Relaxed structures: Im-3m Li(111) on Fm-3m YH2(111)

4 cells of Li(111) on 7 of YH2(111), with [01-1] along [2-31]; the film is strained by −1.1% and −1.1% in the plane and +0.7% along its normal. The learned potential PET-MAD placed the film on the substrate, for up to three pairs of terminations. DFT then relaxed up to 6 Å on each side of the interface, with the rest of the substrate held and the rest of the film rigid, and the same atoms of each slab alone.

The interface (H56Li48Y28), relaxed in r2SCAN+rVV10:
132
Lattice="-1.8355 9.5376 0 -7.342 -6.3584 0 0 0 36" pbc="T T F"
H -7.349 -4.236 6.575
H -5.514 -1.057 6.575
H -1.843 -1.057 6.575
H -7.349 2.123 6.575
H -3.678 2.122 6.575
H -5.514 5.302 6.575
H -1.843 5.302 6.575
Y -5.515 -3.184 7.504
Y -7.351 -0.005 7.504
Y -3.68 -0.005 7.504
Y -0.009 -0.005 7.504
Y -5.515 3.175 7.504
Y -1.844 3.175 7.504
Y -3.68 6.354 7.504
H -7.356 -2.123 8.184
H -3.685 -2.123 8.184
H -5.521 1.056 8.184
H -1.85 1.056 8.184
H -7.356 4.236 8.184
H -3.685 4.236 8.184
H -1.85 7.415 8.184
H -5.515 -3.181 9.698
H -7.351 -0.002 9.698
H -3.68 -0.002 9.698
H -0.009 -0.002 9.698
H -5.515 3.178 9.698
H -1.844 3.178 9.698
H -3.68 6.357 9.698
Y -7.351 -2.123 10.471
Y -3.68 -2.123 10.471
Y -5.515 1.057 10.471
Y -1.844 1.057 10.471
Y -7.351 4.236 10.471
Y -3.68 4.236 10.471
Y -1.844 7.415 10.471
H -7.35 -4.24 11.215
H -5.514 -1.061 11.215
H -1.843 -1.061 11.215
H -7.35 2.118 11.215
H -3.679 2.118 11.215
H -5.514 5.297 11.215
H -1.843 5.298 11.215
H -7.342 -2.118 12.702
H -3.672 -2.116 12.707
H -5.507 1.061 12.709
H -1.837 1.061 12.701
H -7.344 4.24 12.701
H -3.674 4.238 12.706
H -1.834 7.418 12.707
Y -7.345 -4.24 13.448
Y -5.513 5.297 13.449
Y -1.833 5.293 13.449
Y -5.514 -1.058 13.452
Y -1.831 -1.056 13.45
Y -7.34 2.122 13.452
Y -3.671 2.111 13.451
H -5.508 -3.173 14.209
H -7.346 0.003 14.235
H -3.678 -0.003 14.234
H -9.174 3.175 14.213
H -5.507 3.175 14.232
H -1.845 3.176 14.209
H -3.674 6.357 14.212
H -7.343 -4.244 15.738
H -1.822 -1.052 15.699
H -5.499 -1.041 15.721
H -7.325 2.093 15.717
H -3.697 2.106 15.718
H -5.521 5.3 15.698
H -1.833 5.276 15.701
Y -5.509 -3.16 16.401
Y -7.342 -0.027 16.445
Y -3.656 0.006 16.444
Y -9.147 3.161 16.405
Y -5.523 3.182 16.441
Y -1.863 3.156 16.401
Y -3.672 6.356 16.426
H -3.68 -2.105 17.086
H -3.68 4.224 17.079
H -1.817 7.415 17.084
H -5.507 1.06 17.224
H -7.344 4.345 17.345
H -7.439 -2.2 17.382
H -1.728 1.015 17.371
Li -7.367 -4.206 18.863
Li -3.601 -2.132 18.862
Li -3.689 4.309 18.863
Li -1.883 7.371 18.863
Li -1.769 0.065 19.102
Li -5.519 1.072 19.108
Li -0.91 4.703 19.105
Li -6.519 4.783 19.09
Li -5.913 -1.684 20.334
Li -2.932 2.086 20.332
Li -7.704 2.794 20.346
Li -3.678 6.373 20.691
Li -3.501 -0.705 21.446
Li -8.069 0.203 21.445
Li -4.975 3.709 21.444
Li -7.347 -4.237 21.509
Li -1.978 4.172 22.133
Li -4.588 -3.557 22.167
Li -0.814 -0.622 22.162
Li -5.524 1.07 22.297
Li -6.48 -1.619 23.393
Li -2.718 1.576 23.378
Li -7.367 3.223 23.385
Li -3.683 6.343 23.499
Li -7.359 -4.243 24.408
Li -3.688 -1.064 24.408
Li -8.277 0.526 24.408
Li -4.606 3.705 24.408
Li -4.605 -3.709 25.286
Li -0.934 -0.53 25.286
Li -5.523 1.059 25.286
Li -1.851 4.239 25.286
Li -6.441 -1.587 26.416
Li -2.77 1.592 26.416
Li -7.359 3.182 26.416
Li -3.688 6.361 26.416
Li -7.359 -4.237 27.45
Li -3.687 -1.057 27.45
Li -8.276 0.532 27.45
Li -4.605 3.711 27.45
Li -4.606 -3.704 28.132
Li -0.935 -0.525 28.132
Li -5.524 1.065 28.132
Li -1.853 4.244 28.132
Li -6.441 -1.582 29.472
Li -2.771 1.597 29.472
Li -7.359 3.186 29.472
Li -3.688 6.366 29.472

The strained slab of Im-3m Li(111) alone (Li48), relaxed in r2SCAN+rVV10:
48
Lattice="-1.8355 9.5376 0 -7.342 -6.3584 0 0 0 25.6" pbc="T T F"
Li -7.354 -4.244 7.087
Li -3.692 -1.061 7.085
Li -8.271 0.535 7.088
Li -4.624 3.706 7.086
Li -1.863 4.233 8.345
Li -4.611 -3.71 8.367
Li -0.94 -0.536 8.358
Li -5.522 1.051 8.367
Li -6.453 -1.592 9.064
Li -2.769 1.589 9.068
Li -7.363 3.175 9.065
Li -3.689 6.357 9.066
Li -7.358 -4.239 10.191
Li -3.693 -1.059 10.191
Li -8.281 0.531 10.192
Li -4.61 3.711 10.189
Li -4.608 -3.713 11.289
Li -0.943 -0.533 11.283
Li -5.529 1.057 11.288
Li -1.859 4.231 11.276
Li -6.449 -1.594 12.205
Li -2.777 1.585 12.208
Li -7.368 3.174 12.205
Li -3.691 6.353 12.206
Li -7.366 -4.244 13.335
Li -3.695 -1.065 13.335
Li -8.284 0.525 13.335
Li -4.613 3.704 13.335
Li -4.612 -3.71 14.212
Li -0.941 -0.531 14.212
Li -5.53 1.058 14.212
Li -1.859 4.238 14.212
Li -6.449 -1.588 15.343
Li -2.778 1.591 15.343
Li -7.367 3.181 15.343
Li -3.696 6.36 15.343
Li -7.366 -4.238 16.376
Li -3.695 -1.058 16.376
Li -8.284 0.531 16.376
Li -4.613 3.71 16.376
Li -4.614 -3.705 17.058
Li -0.943 -0.526 17.058
Li -5.532 1.064 17.058
Li -1.861 4.243 17.058
Li -6.449 -1.583 18.398
Li -2.778 1.596 18.398
Li -7.367 3.185 18.398
Li -3.696 6.365 18.398
